Relaxed structures: Pnnm PtO2(010) on F-43m ZnTe(110)

2 cells of PtO2(010) on 1 of ZnTe(110), with [100] along [1-10]; the film is strained by −3.5% and −4.4% in the plane and +4.9% along its normal. The learned potential PET-MAD placed the film on the substrate, for up to three pairs of terminations. DFT then relaxed up to 6 Å on each side of the interface, with the rest of the substrate held and the rest of the film rigid, and the same atoms of each slab alone.

The interface (40 O, 20 Pt, 9 Te and 9 Zn atoms), relaxed in r2SCAN+rVV10:
78
Lattice="4.303 0 0 0 6.0853 0 0 0 56" pbc="T T F"
Te 2.148 4.4 6.853
Zn 4.298 5.62 7.581
Zn 2.15 3.059 9.114
Te 4.3 1.528 9.219
Te 2.152 4.547 11.322
Zn 0.001 6.075 11.366
Te 0 1.521 13.488
Zn 2.151 3.043 13.488
Zn 0 0 15.64
Te 2.151 4.564 15.64
Te 0 1.521 17.791
Zn 2.151 3.043 17.791
Zn 0.012 6.054 19.899
Te 2.168 4.549 19.983
Te 0.089 1.569 21.977
Zn 2.265 3.015 22.181
Zn 4.119 6.004 23.874
Te 1.985 4.568 24.258
O 3.986 2.984 25.64
O 4.203 0.087 25.791
Pt 3.275 4.581 26.633
Pt 3.356 1.563 26.797
O 2.694 3.102 27.844
O 0.642 1.515 27.921
O 0.579 4.559 27.935
O 2.742 6.069 27.876
Pt 1.153 3.05 29.084
Pt 1.163 6.072 29.081
O 1.722 1.517 30.238
O 1.72 4.559 30.237
O 3.867 3.032 30.294
O 3.872 6.078 30.297
Pt 3.301 1.513 31.448
Pt 3.3 4.556 31.447
O 2.734 3.034 32.599
O 2.734 6.077 32.599
O 0.583 1.514 32.653
O 0.583 4.557 32.653
Pt 1.154 3.03 33.812
Pt 1.154 6.073 33.812
O 1.728 1.503 34.971
O 3.88 3.023 35.026
O 1.728 4.546 34.971
O 3.88 6.066 35.026
Pt 3.306 1.508 36.186
Pt 3.306 4.55 36.186
O 2.734 3.034 37.346
O 2.734 6.077 37.346
O 0.583 1.514 37.4
O 0.583 4.557 37.4
Pt 1.154 3.03 38.559
Pt 1.154 6.073 38.559
O 1.728 1.503 39.718
O 1.728 4.546 39.718
O 3.88 3.023 39.773
O 3.88 6.066 39.773
Pt 3.306 1.508 40.933
Pt 3.306 4.55 40.933
O 0.583 1.514 42.146
O 2.734 3.034 42.093
O 0.583 4.557 42.146
O 2.734 6.077 42.093
Pt 1.154 3.03 43.305
Pt 1.154 6.073 43.305
O 1.726 1.509 44.461
O 3.864 3.03 44.495
O 1.726 4.551 44.461
O 3.864 6.073 44.495
Pt 3.312 1.51 45.668
Pt 3.312 4.553 45.668
O 0.632 1.513 46.782
O 0.632 4.555 46.782
O 2.795 3.03 46.921
O 2.795 6.073 46.921
Pt 1.09 3.036 47.985
Pt 1.09 6.078 47.985
O 1.393 1.512 49.157
O 1.393 4.555 49.157

The strained slab of Pnnm PtO2(010) alone (40 O and 20 Pt atoms), relaxed in r2SCAN+rVV10:
60
Lattice="4.303 0 0 0 6.0853 0 0 0 38.4" pbc="T T F"
O 3.589 0.015 7.386
O 3.588 3.058 7.385
Pt 3.28 1.538 8.551
Pt 3.28 4.581 8.551
O 0.651 1.536 9.695
O 0.652 4.579 9.695
O 2.8 0.016 9.753
O 2.801 3.059 9.753
Pt 1.185 0.015 10.901
Pt 1.185 3.057 10.901
O 3.895 0.014 12.126
O 1.738 1.536 12.061
O 3.895 3.057 12.125
O 1.738 4.578 12.061
Pt 3.318 1.535 13.271
Pt 3.318 4.578 13.271
O 2.751 0.014 14.423
O 2.751 3.057 14.423
O 0.6 1.537 14.477
O 0.6 4.579 14.477
Pt 1.17 0.01 15.636
Pt 1.17 3.052 15.636
O 1.745 1.525 16.795
O 1.745 4.568 16.795
O 3.896 0.003 16.851
O 3.896 3.046 16.851
Pt 3.323 1.53 18.01
Pt 3.323 4.573 18.01
O 2.751 0.014 19.17
O 0.6 1.537 19.223
O 2.751 3.057 19.17
O 0.6 4.579 19.223
Pt 1.17 0.01 20.383
Pt 1.17 3.052 20.383
O 1.745 1.525 21.542
O 1.745 4.568 21.542
O 3.896 0.003 21.597
O 3.896 3.046 21.597
Pt 3.323 1.53 22.757
Pt 3.323 4.573 22.757
O 2.751 0.014 23.917
O 2.751 3.057 23.917
O 0.6 1.537 23.97
O 0.6 4.579 23.97
Pt 1.17 0.01 25.13
Pt 1.17 3.052 25.13
O 3.881 0.01 26.319
O 1.742 1.531 26.285
O 3.881 3.053 26.319
O 1.742 4.574 26.285
Pt 3.329 1.533 27.492
Pt 3.329 4.576 27.492
O 0.649 1.535 28.606
O 0.649 4.578 28.606
O 2.811 0.01 28.745
O 2.811 3.053 28.745
Pt 1.106 0.016 29.808
Pt 1.106 3.058 29.808
O 1.409 1.535 30.981
O 1.409 4.578 30.981
